Relaxed crystal structures

La3MgO (Pm-3m), relaxed in r2SCAN:
{"group": "Pm-3m", "cell": {"a": 5.122}, "sites": [["La", "3c", 0, 0.5, 0.5], ["Mg", "1a", 0, 0, 0], ["O", "1b", 0.5, 0.5, 0.5]]}

BaLa2O2 (I4/mmm), relaxed in r2SCAN:
{"group": "I4/mmm", "cell": {"a": 4.178, "c": 19.659}, "sites": [["Ba", "2a", 0, 0, 0], ["La", "4e", 0, 0, 0.3085], ["O", "4d", 0, 0.5, 0.25]]}

BaLa2O2 (I4/mmm), no spin, relaxed in r2SCAN:
{"group": "I4/mmm", "cell": {"a": 4.186, "c": 19.869}, "sites": [["Ba", "2a", 0, 0, 0], ["La", "4e", 0, 0, 0.3076], ["O", "4d", 0, 0.5, 0.25]]}

BaLa2O2 (I4/mmm), relaxed in PBEsol:
{"group": "I4/mmm", "cell": {"a": 4.176, "c": 18.62}, "sites": [["Ba", "2a", 0, 0, 0], ["La", "4e", 0, 0, 0.3097], ["O", "4d", 0, 0.5, 0.25]]}

La4Zn2O (I4/mmm), relaxed in r2SCAN:
{"group": "I4/mmm", "cell": {"a": 5.057, "c": 14.753}, "sites": [["La", "4c", 0, 0.5, 0], ["La", "4e", 0, 0, 0.1845], ["Zn", "4e", 0, 0, 0.381], ["O", "2a", 0, 0, 0]]}

La4Zn2O (Fd-3m), relaxed in r2SCAN:
{"group": "Fd-3m", "origin": 2, "cell": {"a": 14.139}, "sites": [["La", "48f", 0.3035, 0.125, 0.125], ["La", "16d", 0.5, 0.5, 0.5], ["Zn", "32e", 0.2865, 0.2865, 0.2865], ["O", "16c", 0, 0, 0]]}
